Relaxed surfaces of Sc2InN (P63/mmc)

Miller indices refer to the conventional cell with roughly a = 3.2 Å, c = 14.7 Å. A slab's termination, or an adsorbate's site, needn't be the most stable one. Unless it was free, the lattice is the bulk crystal's, which may come from another functional.

A (20-23) slab (16 In, 16 N and 32 Sc atoms), relaxed in PBEsol with the first 31 atoms held:
64
Lattice="3.2333 0 0 1.6166 30.738 0 0 0 27.009" pbc="T T F"
Sc 1.617 22.22 11.242
In 1.617 1.77 11.254
Sc 3.233 12.057 11.266
N 3.233 5.58 11.366
In 1.617 9.39 11.478
Sc 3.233 19.678 11.49
Sc 1.617 29.841 11.467
N 3.233 28.442 12.04
Sc 1.617 6.469 12.589
In 3.233 16.756 12.601
Sc 1.617 27.044 12.613
N 1.617 20.567 12.713
Sc 3.233 3.926 12.837
Sc 1.617 14.089 12.813
In 3.233 24.377 12.825
N 3.233 12.691 13.386
In 3.233 1.005 13.948
Sc 3.233 21.455 13.936
Sc 1.617 11.292 13.959
N 1.617 4.815 14.06
In 3.233 8.625 14.172
Sc 1.617 18.913 14.184
Sc 3.233 29.076 14.16
N 1.617 27.677 14.733
Sc 3.233 5.703 15.282
In 1.617 15.991 15.294
Sc 3.233 26.278 15.306
N 3.233 19.801 15.407
Sc 1.617 3.161 15.531
Sc 3.233 13.324 15.507
In 1.617 23.612 15.519
Sc 3.233 5.405 7.66
In 3.233 2.461 8.459
N 1.617 6.273 8.658
Sc 3.233 30.6 8.857
Sc 1.617 20.409 8.968
N 1.617 29.269 9.377
In 1.617 17.463 9.802
Sc 3.233 7.191 9.931
Sc 3.233 27.837 9.933
N 3.233 21.217 9.985
Sc 1.617 4.634 10.175
Sc 3.233 14.84 10.206
In 1.617 25.161 10.171
N 1.617 13.505 10.719
N 1.617 11.913 16.073
In 1.617 0.223 16.602
Sc 3.233 10.483 16.608
Sc 1.617 20.752 16.585
N 3.233 4.169 16.74
Sc 1.617 28.287 16.838
In 1.617 7.83 16.871
Sc 3.233 18.178 16.928
N 3.233 26.856 17.394
Sc 1.617 4.932 17.913
Sc 1.617 25.529 17.916
In 3.233 15.204 17.951
N 1.617 19.217 18.134
Sc 1.617 12.497 18.166
In 3.233 22.939 18.308
N 3.233 11.071 18.711
Sc 3.233 20.042 19.144
Sc 1.617 9.745 19.241
In 3.233 7.089 19.506
